Relaxed structures: In0.375Al0.4375Ga0.1875Sb/Al0.8125Ga0.1875Sb on In0.3125Ga0.6875Sb(001)

Each layer is strained to the substrate's lattice, and an alloy is one quasirandom cell.

Bulk In0.375Al0.4375Ga0.1875Sb, strained in its (001) plane (7 Al, 3 Ga, 6 In and 16 Sb atoms), relaxed in r2SCAN+rVV10:
32
Lattice="8.8247 0 0 0 8.8247 0 0 0 12.6725" pbc="T T T"
In 0.023 0.008 0.839
Al 4.381 0.012 0.838
In 0.027 4.402 0.836
In 4.385 4.404 0.833
Sb 6.525 0.01 2.434
Sb 2.296 0.008 2.476
Sb 6.617 4.401 2.528
Sb 2.207 4.401 2.572
Ga 2.233 2.177 4.007
Ga 6.588 2.178 4.001
Al 2.231 6.644 4.006
Al 6.587 6.645 4.001
Sb 0.009 2.115 5.461
Sb 0.008 6.714 5.472
Sb 4.399 2.203 5.555
Sb 4.397 6.618 5.568
Al 0.036 0.005 7.083
Al 4.383 0.003 7.084
In 0.042 4.409 7.08
Al 4.377 4.407 7.086
Sb 6.622 0.002 8.515
Sb 6.53 4.413 8.61
Sb 2.211 0.007 8.674
Sb 2.302 4.405 8.769
Ga 2.238 2.178 10.247
In 6.591 2.177 10.256
Al 2.238 6.646 10.258
In 6.589 6.651 10.262
Sb 0.093 2.204 11.793
Sb 0.084 6.618 11.812
Sb 4.321 2.115 11.89
Sb 4.327 6.714 11.912

Bulk Al0.8125Ga0.1875Sb, strained in its (001) plane (13 Al, 3 Ga and 16 Sb atoms), relaxed in r2SCAN+rVV10:
32
Lattice="8.8247 0 0 0 8.8247 0 0 0 12.1503" pbc="T T T"
Ga 4.414 4.415 0.762
Al 8.824 4.415 0.761
Al 4.414 8.822 0.765
Al 8.823 8.822 0.763
Sb 2.208 0 2.282
Sb 2.214 4.412 2.272
Sb 6.611 4.42 2.279
Sb 6.617 8.817 2.288
Al 2.21 2.21 3.797
Al 6.614 2.21 3.799
Al 2.21 6.614 3.795
Ga 6.614 6.614 3.798
Sb 0 2.208 5.312
Sb 4.412 2.213 5.321
Sb 4.42 6.611 5.316
Sb 8.818 6.617 5.307
Al 4.415 -0.001 6.833
Ga 4.415 4.414 6.83
Al 8.822 4.414 6.83
Al 8.822 8.824 6.831
Sb 2.214 4.414 8.344
Sb 6.611 4.413 8.347
Sb 6.617 0 8.357
Sb 2.208 8.823 8.353
Al 2.21 2.21 9.872
Al 6.614 2.21 9.872
Al 2.21 6.614 9.872
Al 6.615 6.615 9.872
Sb 4.414 2.213 11.4
Sb 8.823 2.208 11.391
Sb 0 6.617 11.388
Sb 4.413 6.611 11.397

A superlattice of the two layers (29 Al, 10 Ga, 9 In and 48 Sb atoms), relaxed in r2SCAN:
96
Lattice="8.8247 0 0 0 8.8247 0 0 0 37.2343" pbc="T T T"
Al 4.422 0.006 0.84
In 8.817 0.003 0.873
In 4.42 4.41 0.871
In 8.816 4.408 0.877
Sb 2.307 0.004 2.457
Sb 6.519 0.004 2.491
Sb 2.207 4.403 2.569
Sb 6.615 4.404 2.6
Ga 2.236 2.173 4.01
Ga 6.587 2.174 4.047
Al 2.235 6.648 4.01
Al 6.586 6.647 4.055
Sb 0.02 2.114 5.486
Sb 0.022 6.716 5.496
Sb 4.389 2.201 5.582
Sb 4.385 6.619 5.596
Al 0.044 0.005 7.106
Al 4.376 0.003 7.109
In 0.048 4.41 7.108
Al 4.371 4.407 7.111
Sb 6.622 0.003 8.532
Sb 6.527 4.413 8.632
Sb 2.212 0.006 8.702
Sb 2.305 4.405 8.801
Ga 2.239 2.175 10.275
In 6.588 2.173 10.28
Al 2.239 6.649 10.285
In 6.585 6.656 10.285
Sb 0.095 2.201 11.817
Sb 0.086 6.621 11.835
Sb 4.318 2.107 11.923
Sb 4.323 6.723 11.944
In 0.032 0.008 13.541
In 0.036 4.402 13.529
In 4.378 4.405 13.527
Al 4.374 0.012 13.562
Sb 6.538 0.011 15.137
Sb 2.284 0.008 15.214
Sb 6.618 4.401 15.202
Sb 2.208 4.402 15.278
Ga 2.22 2.19 16.741
Ga 6.603 2.192 16.688
Al 2.218 6.631 16.735
Al 6.603 6.631 16.682
Sb 4.427 2.209 18.242
Sb 8.809 2.19 18.209
Sb 4.425 6.613 18.244
Sb 8.809 6.636 18.21
Ga 4.423 4.412 19.748
Al 8.815 4.415 19.712
Al 4.422 8.821 19.759
Al 8.814 8.823 19.751
Sb 2.204 4.409 21.237
Sb 2.206 0.003 21.262
Sb 6.62 4.416 21.259
Sb 6.618 8.819 21.284
Al 2.207 2.213 22.775
Al 6.617 2.212 22.788
Al 2.206 6.611 22.769
Ga 6.615 6.61 22.784
Sb 0.002 2.209 24.298
Sb 4.409 2.215 24.302
Sb 4.415 6.61 24.295
Sb 8.82 6.615 24.291
Al 4.414 -0.001 25.816
Ga 4.413 4.415 25.813
Al 8.822 4.414 25.813
Al 8.823 8.823 25.814
Sb 6.617 0 27.34
Sb 2.212 4.414 27.326
Sb 6.611 4.412 27.328
Sb 2.206 8.823 27.338
Al 2.208 2.213 28.855
Al 6.615 2.213 28.855
Al 2.208 6.612 28.853
Al 6.615 6.612 28.853
Sb 4.413 2.215 30.376
Sb 8.822 2.217 30.377
Sb 0 6.609 30.372
Sb 4.411 6.61 30.371
Al 0 4.417 31.914
Ga 4.412 4.417 31.889
Al 0 8.822 31.883
Al 4.411 8.822 31.884
Sb 2.229 4.414 33.421
Sb 6.594 4.421 33.421
Sb 2.206 8.824 33.398
Sb 6.617 8.819 33.397
Al 2.224 2.196 34.929
Al 6.598 2.196 34.924
Al 2.224 6.63 34.933
Ga 6.598 6.63 34.924
Sb 8.82 2.209 36.391
Sb 8.811 6.616 36.396
Sb 4.416 2.129 36.465
Sb 4.423 6.697 36.469
